Relaxed point defects in Nb2Mo2AlC3 (P63/mmc)

Each is one defect in a periodic cell, named by the atoms that it adds and removes. Nearby atoms may have rearranged, and its site needn't be the most stable one. Unless it was free, the lattice is the bulk crystal's, which may come from another functional.

One interstitial S atom (Al14C42Mo28Nb28S), relaxed in r2SCAN with the lattice free:
113
Lattice="-6.2449 -5.4045 0.2051 -7.8061 2.7025 -0.1026 0.0003 0.8993 -23.8781" pbc="T T T"
C -7.802 3.2 -23.946
C -9.369 0.498 -23.843
C -6.244 0.492 -23.843
C -3.119 0.496 -23.845
C -10.929 -2.208 -23.743
C -7.806 -2.204 -23.743
C -4.683 -2.206 -23.743
Nb -6.244 2.351 -22.567
Nb -10.928 -0.353 -22.463
Nb -7.803 -0.354 -22.464
Nb -4.682 -0.354 -22.462
Nb -1.561 -0.355 -22.464
Nb -9.366 -3.056 -22.357
Nb -6.243 -3.056 -22.36
C -7.805 1.497 -21.231
C -4.682 1.497 -21.228
C -12.489 -1.206 -21.126
C -9.367 -1.205 -21.126
C -6.244 -1.204 -21.126
C -3.12 -1.205 -21.125
C -7.804 -3.906 -21.023
Mo -7.805 3.337 -20.248
Mo -9.365 0.635 -20.145
Mo -6.245 0.639 -20.145
Mo -3.12 0.636 -20.145
Mo -10.929 -2.066 -20.041
Mo -7.804 -2.064 -20.041
Mo -4.683 -2.067 -20.044
Al -6.245 2.52 -18.001
Al -10.926 -0.176 -17.898
Al -7.804 -0.178 -17.898
Al -4.684 -0.181 -17.897
Al -1.56 -0.181 -17.897
Al -9.366 -2.884 -17.795
Al -6.241 -2.884 -17.796
Mo -9.364 0.804 -15.717
Mo -6.245 0.802 -15.717
Mo -3.121 0.805 -15.715
Mo -10.926 -1.899 -15.614
Mo -7.805 -1.896 -15.616
Mo -4.681 -1.897 -15.612
Mo -6.244 -4.599 -15.51
C -7.805 1.747 -14.704
C -4.684 1.744 -14.704
C -12.488 -0.957 -14.602
C -9.367 -0.959 -14.601
C -6.242 -0.958 -14.601
C -3.119 -0.958 -14.601
C -7.805 -3.657 -14.499
Nb -10.926 -0.007 -13.334
Nb -7.805 -0.007 -13.331
Nb -4.681 -0.007 -13.33
Nb -1.56 -0.006 -13.33
Nb -12.488 -2.71 -13.231
Nb -9.366 -2.709 -13.227
Nb -6.244 -2.709 -13.231
C -9.362 0.944 -12.018
C -6.246 0.942 -12.018
C -3.121 0.945 -12.016
C -10.931 -1.759 -11.911
C -7.806 -1.754 -11.915
C -4.679 -1.76 -11.911
C -6.243 -4.456 -11.809
Nb -7.801 1.903 -10.702
Nb -4.679 1.89 -10.7
Nb -9.373 -0.805 -10.599
Nb -6.24 -0.812 -10.599
Nb -3.117 -0.799 -10.597
Nb -7.812 -3.507 -10.495
Nb -4.682 -3.508 -10.501
C -10.908 0.15 -9.319
C -7.805 0.144 -9.35
C -4.673 0.134 -9.335
C -1.555 0.158 -9.336
C -12.494 -2.576 -9.216
C -9.379 -2.56 -9.233
C -6.257 -2.542 -9.217
Mo -9.355 1.099 -8.319
Mo -6.237 1.069 -8.318
Mo -3.121 1.086 -8.302
Mo -10.94 -1.638 -8.209
Mo -7.822 -1.614 -8.216
Mo -4.658 -1.617 -8.21
Mo -6.255 -4.298 -8.108
S -4.683 -3.345 -6.185
Al -4.537 0.219 -5.972
Al -7.805 0.27 -6.037
Al -1.59 0.423 -5.979
Al -9.483 -2.533 -5.867
Al -10.465 0.603 -5.931
Al -12.433 -2.994 -5.794
Al -6.76 -2.192 -5.825
Mo -7.795 2.15 -3.767
Mo -9.364 -0.531 -3.666
Mo -6.256 -0.548 -3.665
Mo -4.683 -3.248 -3.626
Mo -3.123 -0.548 -3.644
Mo -10.931 -3.241 -3.542
Mo -7.8 -3.244 -3.542
C -9.361 1.294 -2.683
C -6.25 1.295 -2.683
C -10.933 -1.392 -2.611
C -7.805 -1.398 -2.581
C -4.692 -1.416 -2.61
C -9.366 -4.107 -2.475
C -6.23 -4.11 -2.507
Nb -6.235 -2.263 -1.256
Nb -3.132 -2.261 -1.256
Nb -12.488 -2.245 -1.257
Nb -7.805 0.447 -1.343
Nb -4.687 0.445 -1.348
Nb -1.557 0.443 -1.348
Nb -9.365 -2.252 -1.246

One interstitial Mg atom (Al14C42MgMo28Nb28), relaxed in r2SCAN with the lattice free:
113
Lattice="-6.232 -5.3987 -0.0328 -7.8101 2.7226 0.2145 0.4287 -0.6394 -23.9335" pbc="T T T"
C -6.014 -5.666 -23.917
C -4.458 -2.966 -23.875
C -10.706 -2.956 -23.762
C -7.583 -2.957 -23.815
C -6.024 -0.255 -23.772
C -2.906 -0.262 -23.833
C -9.15 -0.247 -23.715
Nb -9.119 -3.894 -22.464
Nb -5.995 -3.902 -22.515
Nb -4.441 -1.198 -22.474
Nb -1.32 -1.204 -22.529
Nb -10.685 -1.184 -22.361
Nb -7.562 -1.191 -22.412
Nb -6.007 1.511 -22.373
C -7.533 -4.835 -21.211
C -5.977 -2.132 -21.166
C -2.856 -2.139 -21.225
C -12.22 -2.118 -21.053
C -9.1 -2.125 -21.111
C -7.545 0.577 -21.064
C -4.421 0.571 -21.122
Mo -5.951 -5.768 -20.221
Mo -4.396 -3.065 -20.174
Mo -10.64 -3.051 -20.063
Mo -7.518 -3.06 -20.119
Mo -5.962 -0.356 -20.075
Mo -2.841 -0.363 -20.13
Mo -9.086 -0.35 -20.016
Al -5.919 -4.026 -17.955
Al -1.239 -1.327 -17.967
Al -9.039 -4.015 -17.899
Al -7.481 -1.315 -17.853
Al -4.364 -1.321 -17.91
Al -10.607 -1.309 -17.797
Al -5.929 1.387 -17.809
Mo -7.44 -3.177 -15.685
Mo -4.317 -3.184 -15.743
Mo -2.761 -0.482 -15.7
Mo -10.561 -3.171 -15.628
Mo -9.006 -0.467 -15.586
Mo -5.883 -0.476 -15.64
Mo -7.451 2.233 -15.538
C -7.416 -5.01 -14.69
C -2.738 -2.313 -14.703
C -8.981 -2.299 -14.59
C -5.861 -2.309 -14.644
C -4.303 0.396 -14.602
C -12.105 -2.293 -14.533
C -7.428 0.4 -14.543
Nb -5.833 -4.146 -13.39
Nb -1.155 -1.45 -13.402
Nb -8.953 -4.14 -13.338
Nb -7.398 -1.436 -13.289
Nb -4.277 -1.443 -13.348
Nb -10.519 -1.43 -13.236
Nb -5.844 1.266 -13.245
C -7.367 -3.281 -11.984
C -4.249 -3.282 -12.044
C -2.692 -0.578 -12.002
C -10.49 -3.265 -11.934
C -8.934 -0.569 -11.886
C -5.815 -0.574 -11.941
C -7.38 2.132 -11.839
Nb -7.338 -5.113 -10.691
Nb -2.654 -2.425 -10.709
Nb -8.892 -2.409 -10.596
Nb -5.787 -2.41 -10.637
Nb -4.23 0.29 -10.606
Nb -12.033 -2.401 -10.526
Nb -7.348 0.3 -10.532
C -5.761 -4.248 -9.375
C -4.216 -1.545 -9.363
C -8.858 -4.264 -9.338
C -7.316 -1.549 -9.27
C -10.456 -1.525 -9.247
C -8.886 1.141 -9.184
C -5.785 1.17 -9.219
Mo -4.17 -3.346 -8.35
Mo -10.373 -3.35 -8.308
Mo -2.612 -0.706 -8.318
Mo -7.305 -3.387 -8.222
Mo -8.876 -0.706 -8.155
Mo -5.738 -0.658 -8.236
Mo -7.363 2.047 -8.12
Al -5.302 -4.075 -5.97
Al -9.04 -2.851 -5.984
Al -4.021 -0.976 -5.983
Al -1.568 0.228 -5.991
Mg -5.46 1.508 -5.871
Al -6.615 -1.636 -5.844
Al -10.509 -0.656 -5.84
Al -8.108 0.606 -5.811
Mo -6.487 -4.929 -3.664
Mo -4.969 -2.235 -3.666
Mo -8.061 -2.203 -3.559
Mo -3.368 0.479 -3.64
Mo -11.176 -2.175 -3.545
Mo -6.562 0.433 -3.499
Mo -9.649 0.512 -3.494
C -6.5 -3.159 -2.578
C -1.825 -0.452 -2.593
C -4.925 -0.449 -2.568
C -12.723 -3.148 -2.496
C -9.618 -3.146 -2.544
C -8.094 -0.447 -2.459
C -11.183 -0.429 -2.43
Nb -8.031 -4.082 -1.278
Nb -4.902 -4.097 -1.335
Nb -3.357 -1.384 -1.298
Nb -9.598 -1.37 -1.173
Nb -6.465 -1.388 -1.222
Nb -4.917 1.32 -1.209
Nb -8.039 1.328 -1.126
